Relaxed structures: P63/mcm Ti5Si3(10-10) on F-43m TiPtSn(110)

2 cells of Ti5Si3(10-10) on 3 of TiPtSn(110), with [1-210] along [1-1-2]; the film is strained by +4.8% and +1.7% in the plane and −1.5% along its normal. The learned potential PET-MAD placed the film on the substrate, for up to three pairs of terminations. DFT then relaxed up to 6 Å on each side of the interface, with the rest of the substrate held and the rest of the film rigid, and the same atoms of each slab alone.

The strained slab of P63/mcm Ti5Si3(10-10) alone (24 Si and 40 Ti atoms), relaxed in r2SCAN+rVV10:
64
Lattice="4.3688 6.1785 0 -8.7377 6.1785 0 0 0 24" pbc="T T F"
Ti -1.733 3.071 6.598
Ti 1.673 3.255 6.598
Ti -6.102 6.161 6.598
Ti -2.696 6.344 6.598
Si 0.193 1.162 6.919
Si -4.176 4.251 6.919
Si -0.253 5.164 6.917
Si -4.622 8.254 6.917
Ti 2.154 6.253 7.046
Ti -0.031 7.797 7.046
Ti -2.215 9.342 7.046
Ti -4.399 10.886 7.046
Si -2.473 2.026 8.747
Si 2.412 4.301 8.747
Si -6.842 5.115 8.747
Si -1.957 7.39 8.747
Ti -0.03 3.163 8.907
Ti -2.214 4.708 8.906
Ti -4.399 6.252 8.907
Ti -6.583 7.798 8.906
Ti 0.485 6.21 9.474
Ti 3.822 6.295 9.475
Ti -3.883 9.299 9.474
Ti -0.547 9.384 9.475
Si 0.579 1.706 11.104
Si -0.639 4.621 11.105
Si -3.79 4.795 11.104
Si -5.008 7.71 11.105
Ti -2.16 2.468 11.152
Ti 2.099 3.859 11.152
Ti -6.528 5.557 11.152
Ti -2.27 6.948 11.152
Ti 3.781 6.239 12.711
Ti 0.528 6.266 12.712
Ti -0.587 9.329 12.711
Ti -3.841 9.356 12.712
Ti -0.031 3.163 13.244
Ti -2.215 4.706 13.247
Ti -4.4 6.253 13.244
Ti -6.584 7.795 13.247
Si -2.443 2.065 13.603
Si 2.384 4.259 13.603
Si -6.812 5.155 13.603
Si -1.985 7.349 13.603
Si 0.204 1.178 14.989
Si -4.165 4.268 14.989
Si -0.265 5.147 14.987
Si -4.633 8.237 14.987
Ti 2.154 6.251 15.329
Ti -0.03 7.795 15.329
Ti -2.215 9.341 15.329
Ti -4.398 10.885 15.329
Ti -1.665 3.166 15.855
Ti 1.607 3.159 15.855
Ti -2.762 6.249 15.855
Ti -6.033 6.255 15.855
Ti -0.175 0.639 17.389
Ti -4.544 3.728 17.389
Si 2.719 4.739 17.433
Ti 0.113 5.688 17.387
Si -1.649 7.828 17.433
Si 1.591 7.768 17.433
Ti -4.255 8.778 17.387
Si -2.777 10.857 17.433

The interface (33 Pt, 24 Si, 33 Sn and 73 Ti atoms), relaxed in r2SCAN+rVV10:
163
Lattice="4.3688 6.1785 0 -8.7377 6.1785 0 0 0 50.4" pbc="T T F"
Sn 0.004 2.91 7.647
Sn -4.365 9.088 7.647
Sn 0.004 9.088 7.647
Pt -2.181 4.555 8.005
Pt 2.187 4.555 8.005
Ti -4.365 6.031 8.003
Ti 0.003 6.031 8.003
Pt -2.181 10.733 8.005
Ti -4.365 12.209 8.003
Pt -0.001 1.533 10.043
Ti -2.183 3.078 10.001
Pt -4.37 7.712 10.043
Pt -0.001 7.712 10.043
Ti -6.552 9.257 10.001
Ti -2.183 9.257 10.001
Sn -6.553 6.202 10.078
Sn -2.184 6.202 10.078
Sn 2.184 6.202 10.078
Sn 0 3.086 12.214
Pt -2.186 4.632 12.221
Pt 2.183 4.632 12.221
Ti -4.368 6.177 12.235
Ti 0.001 6.177 12.235
Sn -4.369 9.265 12.214
Sn 0 9.265 12.214
Pt -2.186 10.81 12.221
Ti -4.368 12.355 12.235
Pt 0 1.545 14.395
Ti -2.184 3.089 14.395
Ti 2.184 3.089 14.395
Sn -6.553 6.178 14.395
Sn -2.184 6.178 14.395
Sn 2.184 6.179 14.395
Pt -4.369 7.723 14.395
Pt 0 7.723 14.395
Ti -2.184 9.268 14.395
Ti 0 0 16.58
Sn -4.369 3.089 16.58
Sn 0 3.089 16.58
Pt -6.553 4.634 16.58
Pt -2.184 4.634 16.58
Pt 2.184 4.634 16.58
Ti -4.369 6.178 16.58
Ti 0 6.178 16.58
Sn -4.369 9.268 16.58
Pt 0 1.545 18.764
Ti -2.184 3.089 18.764
Ti 2.184 3.089 18.764
Sn -6.553 6.178 18.764
Sn -2.184 6.178 18.764
Sn 2.184 6.179 18.764
Pt -4.369 7.723 18.764
Pt 0 7.723 18.764
Ti -2.184 9.268 18.764
Ti 0 0 20.949
Sn -4.369 3.089 20.949
Sn 0 3.089 20.949
Pt -6.553 4.634 20.949
Pt -2.184 4.634 20.949
Pt 2.184 4.634 20.949
Ti -4.369 6.178 20.949
Ti 0 6.178 20.949
Sn -4.369 9.268 20.949
Pt 0 1.545 23.133
Ti -2.184 3.089 23.133
Ti 2.184 3.089 23.133
Sn -6.553 6.178 23.133
Sn -2.184 6.178 23.133
Sn 2.184 6.179 23.133
Pt -4.369 7.723 23.133
Pt 0 7.723 23.133
Ti -2.184 9.268 23.133
Ti -0.005 0.008 25.323
Sn -4.367 3.092 25.299
Sn 0.006 3.098 25.303
Pt -6.543 4.641 25.314
Pt -2.185 4.625 25.294
Pt 2.186 4.64 25.343
Ti -4.366 6.193 25.309
Ti 0.005 6.171 25.309
Sn -4.366 9.295 25.293
Ti -2.196 3.048 27.449
Pt 0.004 7.686 27.449
Pt -0.001 1.545 27.465
Ti 2.18 3.089 27.517
Sn -6.542 6.202 27.481
Sn -2.19 6.174 27.453
Pt -4.36 7.761 27.455
Ti -2.154 9.271 27.456
Sn 2.189 6.13 27.575
Pt -2.255 4.564 29.577
Ti -4.316 6.226 29.645
Sn -0.048 2.997 29.717
Pt -6.463 4.724 29.68
Ti -0.059 6.131 29.705
Ti -8.719 6.188 29.703
Sn -0.023 9.059 29.721
Sn -4.262 9.189 29.708
Pt 2.214 4.574 29.837
Si 2.061 6.52 31.447
Si -2.085 5.96 31.522
Si -6.423 8.818 31.499
Si -2.355 9.585 31.668
Ti -2.187 3.067 31.804
Ti -6.557 6.189 31.907
Ti -4.365 4.649 31.968
Ti -0.013 1.465 32.096
Ti 0.426 4.622 32.286
Ti -0.363 7.649 32.287
Ti -4.006 7.693 32.281
Ti -4.891 10.847 32.362
Si -3.695 3.101 33.979
Si -0.702 3.066 33.993
Ti -2.243 5.351 33.987
Si -5.002 6.13 34.022
Si -8.059 6.167 34.05
Ti 2.242 6.913 33.978
Ti -6.596 8.489 33.975
Ti -2.119 10.074 34.039
Ti 0.558 4.632 35.575
Ti -3.805 7.734 35.592
Ti -0.548 7.689 35.572
Ti -4.92 10.767 35.609
Ti -0.006 1.536 36.06
Ti -2.187 3.071 36.142
Ti -4.359 4.61 36.081
Ti -6.541 6.162 36.146
Si -1.953 5.715 36.484
Si 1.959 6.606 36.486
Si -6.322 8.805 36.484
Si -2.41 9.695 36.486
Si -0.225 3.517 37.85
Si -4.594 6.606 37.85
Si 0.233 8.805 37.85
Si -4.136 11.894 37.85
Ti 2.186 4.615 38.221
Ti 0.003 6.16 38.218
Ti -2.182 7.705 38.221
Ti -4.366 9.249 38.218
Ti -1.621 1.551 38.747
Ti -5.989 4.641 38.747
Ti -2.743 4.592 38.749
Ti -7.112 7.681 38.749
Ti 0.026 3.872 40.313
Si 1.598 6.104 40.324
Si -1.59 6.219 40.325
Ti -4.343 6.961 40.313
Ti -0.013 8.449 40.312
Si -2.771 9.193 40.324
Si -5.959 9.309 40.325
Ti -4.382 11.539 40.312
Ti -1.636 1.53 41.951
Ti -6.005 4.619 41.951
Ti -2.73 4.623 41.956
Ti -7.099 7.713 41.956
Ti 2.182 4.617 42.373
Ti 0.003 6.164 42.381
Ti -2.187 7.706 42.373
Ti -4.366 9.253 42.381
Si -0.206 3.556 42.817
Si -4.575 6.646 42.817
Si 0.204 8.776 42.815
Si -4.165 11.865 42.815

The strained slab of P63/mcm Ti5Si3(10-10) alone (24 Si and 40 Ti atoms), relaxed in r2SCAN+rVV10:
64
Lattice="4.3688 6.1785 0 -8.7377 6.1785 0 0 0 25.6" pbc="T T F"
Si -1.957 5.699 7.151
Si 1.98 6.629 7.152
Si -6.327 8.788 7.151
Si -2.389 9.718 7.152
Ti 0.011 1.53 7.547
Ti -2.173 3.075 7.533
Ti -4.357 4.619 7.547
Ti -6.541 6.164 7.533
Ti 0.567 4.633 8.014
Ti -3.802 7.722 8.014
Ti -0.544 7.694 8.013
Ti -4.913 10.784 8.013
Si -0.582 3.024 9.616
Si -3.763 3.124 9.616
Ti -2.229 5.325 9.649
Si -4.951 6.113 9.616
Si -8.132 6.213 9.616
Ti 2.254 7.002 9.649
Ti -6.598 8.414 9.649
Ti -2.115 10.091 9.649
Ti 0.569 4.641 11.221
Ti -3.8 7.73 11.221
Ti -0.546 7.687 11.222
Ti -4.915 10.776 11.222
Ti 0.012 1.53 11.73
Ti -2.172 3.075 11.739
Ti -4.357 4.619 11.73
Ti -6.541 6.164 11.738
Si -1.945 5.718 12.118
Si 1.968 6.609 12.119
Si -6.314 8.808 12.118
Si -2.401 9.698 12.119
Si -0.216 3.52 13.483
Si -4.585 6.609 13.483
Si 0.241 8.808 13.483
Si -4.128 11.897 13.483
Ti 2.195 4.618 13.855
Ti 0.011 6.163 13.852
Ti -2.174 7.708 13.855
Ti -4.358 9.252 13.852
Ti -1.612 1.554 14.381
Ti -5.981 4.644 14.381
Ti -2.734 4.595 14.383
Ti -7.103 7.684 14.383
Ti 0.034 3.874 15.946
Ti -4.335 6.964 15.946
Ti -0.004 8.452 15.946
Ti -4.373 11.541 15.946
Si 1.606 6.107 15.958
Si -1.581 6.222 15.958
Si -2.763 9.196 15.958
Si -5.95 9.312 15.958
Ti -1.627 1.533 17.584
Ti -5.996 4.622 17.584
Ti -2.722 4.627 17.59
Ti -7.09 7.716 17.59
Ti 2.19 4.62 18.007
Ti 0.012 6.167 18.014
Ti -2.178 7.709 18.007
Ti -4.357 9.256 18.014
Si 0.212 8.779 18.449
Si -4.157 11.868 18.449
Si -0.198 3.559 18.451
Si -4.566 6.649 18.451

The interface (33 Pt, 24 Si, 33 Sn and 73 Ti atoms), relaxed in r2SCAN+rVV10:
163
Lattice="4.3688 6.1785 0 -8.7377 6.1785 0 0 0 48" pbc="T T F"
Sn 0.004 2.91 6.528
Sn -4.365 9.088 6.528
Sn 0.004 9.088 6.528
Pt -2.181 4.555 6.887
Pt 2.187 4.555 6.887
Ti -4.365 6.031 6.885
Ti 0.003 6.031 6.885
Pt -2.181 10.733 6.887
Ti -4.365 12.209 6.885
Pt -0.001 1.533 8.925
Ti -2.183 3.078 8.883
Pt -4.37 7.712 8.925
Pt -0.001 7.712 8.925
Ti -6.552 9.257 8.883
Ti -2.183 9.257 8.883
Sn -6.553 6.202 8.96
Sn -2.184 6.202 8.96
Sn 2.184 6.202 8.96
Sn 0 3.086 11.096
Pt -2.186 4.632 11.103
Pt 2.183 4.632 11.103
Ti -4.368 6.177 11.117
Ti 0.001 6.177 11.117
Sn -4.369 9.265 11.096
Sn 0 9.265 11.096
Pt -2.186 10.81 11.103
Ti -4.368 12.355 11.117
Pt 0 1.545 13.277
Ti -2.184 3.089 13.277
Ti 2.184 3.089 13.277
Sn -6.553 6.178 13.277
Sn -2.184 6.178 13.277
Sn 2.184 6.179 13.277
Pt -4.369 7.723 13.277
Pt 0 7.723 13.277
Ti -2.184 9.268 13.277
Ti 0 0 15.461
Sn -4.369 3.089 15.461
Sn 0 3.089 15.461
Pt -6.553 4.634 15.461
Pt -2.184 4.634 15.461
Pt 2.184 4.634 15.461
Ti -4.369 6.178 15.461
Ti 0 6.178 15.461
Sn -4.369 9.268 15.461
Pt 0 1.545 17.646
Ti -2.184 3.089 17.646
Ti 2.184 3.089 17.646
Sn -6.553 6.178 17.646
Sn -2.184 6.178 17.646
Sn 2.184 6.179 17.646
Pt -4.369 7.723 17.646
Pt 0 7.723 17.646
Ti -2.184 9.268 17.646
Ti 0 0 19.83
Sn -4.369 3.089 19.83
Sn 0 3.089 19.83
Pt -6.553 4.634 19.83
Pt -2.184 4.634 19.83
Pt 2.184 4.634 19.83
Ti -4.369 6.178 19.83
Ti 0 6.178 19.83
Sn -4.369 9.268 19.83
Pt 0 1.545 22.015
Ti -2.184 3.089 22.015
Ti 2.184 3.089 22.015
Sn -6.553 6.178 22.015
Sn -2.184 6.178 22.015
Sn 2.184 6.179 22.015
Pt -4.369 7.723 22.015
Pt 0 7.723 22.015
Ti -2.184 9.268 22.015
Ti -0.014 0.011 24.211
Sn -4.362 3.087 24.187
Sn 0.008 3.087 24.201
Pt -2.175 4.62 24.173
Pt 2.176 4.647 24.224
Ti -4.364 6.176 24.168
Ti 0.01 6.177 24.207
Sn -4.379 9.298 24.168
Pt -2.18 10.806 24.171
Ti -2.188 3.023 26.339
Sn -6.543 6.231 26.294
Sn -2.196 6.222 26.294
Pt -4.362 7.738 26.297
Ti -2.147 9.285 26.343
Pt -0.003 1.537 26.388
Ti 2.152 3.075 26.41
Pt 0.006 7.716 26.382
Sn 2.2 6.139 26.46
Pt -2.221 4.61 28.339
Pt -6.507 4.687 28.412
Ti -0.078 6.095 28.511
Sn -4.3 9.201 28.466
Pt 2.183 4.567 28.629
Ti -4.394 6.116 28.554
Ti -8.612 6.153 28.691
Sn 0.035 9.218 28.681
Sn -0.166 2.879 28.785
Ti 2.149 6.988 30.613
Si -0.644 7.534 30.61
Si -3.806 7.653 30.618
Ti -6.482 8.492 30.598
Si 0.771 4.764 30.679
Ti -2.223 5.47 30.689
Ti -2.284 9.89 30.714
Si -5.185 10.852 30.71
Ti -3.87 3.076 32.202
Ti -0.56 3.082 32.169
Ti -8.219 6.127 32.236
Ti -5.007 6.11 32.215
Ti -0.023 6.166 32.727
Ti -2.217 7.699 32.697
Ti -4.441 9.23 32.664
Ti 2.138 4.612 32.815
Si -2.458 5.035 33.131
Si 2.395 7.285 33.087
Si -6.83 8.112 33.067
Si -2.007 10.333 33.143
Si 0.156 4.173 34.479
Si -4.169 7.246 34.46
Si -0.29 8.145 34.471
Si -4.611 11.196 34.486
Ti -0.035 1.514 34.835
Ti -2.232 3.05 34.847
Ti -6.592 6.154 34.847
Ti -4.415 4.601 34.852
Ti 1.593 6.14 35.369
Ti -1.68 6.166 35.383
Ti -6.038 9.232 35.376
Ti -2.782 9.211 35.397
Si -1.615 1.602 36.963
Ti -0.068 3.78 36.963
Si -2.841 4.513 36.963
Si -5.984 4.691 36.963
Ti -4.437 6.869 36.963
Si -7.21 7.603 36.963
Ti -0.015 8.512 36.963
Ti -4.383 11.601 36.963
Ti -1.687 6.137 38.546
Ti 1.598 6.153 38.543
Ti -6.056 9.226 38.546
Ti -2.77 9.242 38.543
Ti -0.044 1.51 39.138
Ti -2.228 3.055 39.135
Ti -4.413 4.599 39.138
Ti -6.597 6.144 39.135
Si 0.207 4.182 39.386
Si -4.162 7.271 39.386
Si -0.293 8.108 39.387
Si -4.662 11.197 39.387
Si -2.465 5.034 40.982
Si 2.379 7.253 40.977
Si -6.834 8.123 40.982
Si -1.989 10.343 40.977
Ti 2.141 4.6 41.097
Ti -0.043 6.145 41.096
Ti -2.228 7.689 41.097
Ti -4.412 9.234 41.096
Ti -3.921 2.982 41.536
Ti -0.538 3.13 41.537
Ti -8.29 6.071 41.536
Ti -4.906 6.219 41.537

The strained slab of P63/mcm Ti5Si3(10-10) alone (24 Si and 40 Ti atoms), relaxed in r2SCAN+rVV10:
64
Lattice="4.3688 6.1785 0 -8.7377 6.1785 0 0 0 24" pbc="T T F"
Si 0.543 4.652 6.513
Si -0.617 7.641 6.513
Si -3.826 7.741 6.513
Si -4.986 10.73 6.513
Ti -2.09 5.563 6.584
Ti 2.015 6.73 6.583
Ti -6.459 8.652 6.584
Ti -2.354 9.82 6.583
Ti -3.866 3.049 8.122
Ti -0.576 3.066 8.122
Ti -8.235 6.138 8.122
Ti -4.945 6.155 8.122
Ti 2.148 4.602 8.633
Ti -0.037 6.146 8.634
Ti -2.221 7.691 8.633
Ti -4.406 9.236 8.634
Si -2.461 5.034 8.989
Si 2.387 7.259 8.988
Si -6.83 8.123 8.989
Si -1.982 10.349 8.988
Si 0.2 4.165 10.379
Si -4.169 7.254 10.379
Si -0.273 8.128 10.38
Si -4.642 11.217 10.38
Ti -0.037 1.513 10.735
Ti -2.221 3.058 10.738
Ti -4.406 4.602 10.735
Ti -6.59 6.147 10.738
Ti 1.593 6.133 11.286
Ti -1.666 6.16 11.287
Ti -6.035 9.249 11.287
Ti -2.776 9.222 11.286
Si -1.609 1.602 12.859
Ti -0.063 3.78 12.859
Si -2.835 4.514 12.859
Si -5.978 4.692 12.859
Ti -4.431 6.87 12.859
Si -7.204 7.603 12.859
Ti -0.009 8.513 12.859
Ti -4.378 11.602 12.859
Ti -1.681 6.137 14.441
Ti 1.604 6.153 14.439
Ti -6.05 9.226 14.441
Ti -2.765 9.243 14.439
Ti -0.038 1.51 15.033
Ti -2.222 3.056 15.031
Ti -4.407 4.599 15.033
Ti -6.591 6.145 15.031
Si 0.212 4.183 15.282
Si -4.157 7.272 15.282
Si -0.288 8.109 15.282
Si -4.657 11.198 15.282
Si -2.459 5.034 16.878
Si 2.385 7.254 16.873
Si -6.828 8.124 16.878
Si -1.984 10.343 16.873
Ti 2.147 4.601 16.993
Ti -0.037 6.146 16.991
Ti -2.222 7.69 16.993
Ti -4.406 9.235 16.991
Ti -3.915 2.982 17.432
Ti -0.532 3.13 17.432
Ti -8.284 6.072 17.432
Ti -4.901 6.22 17.432
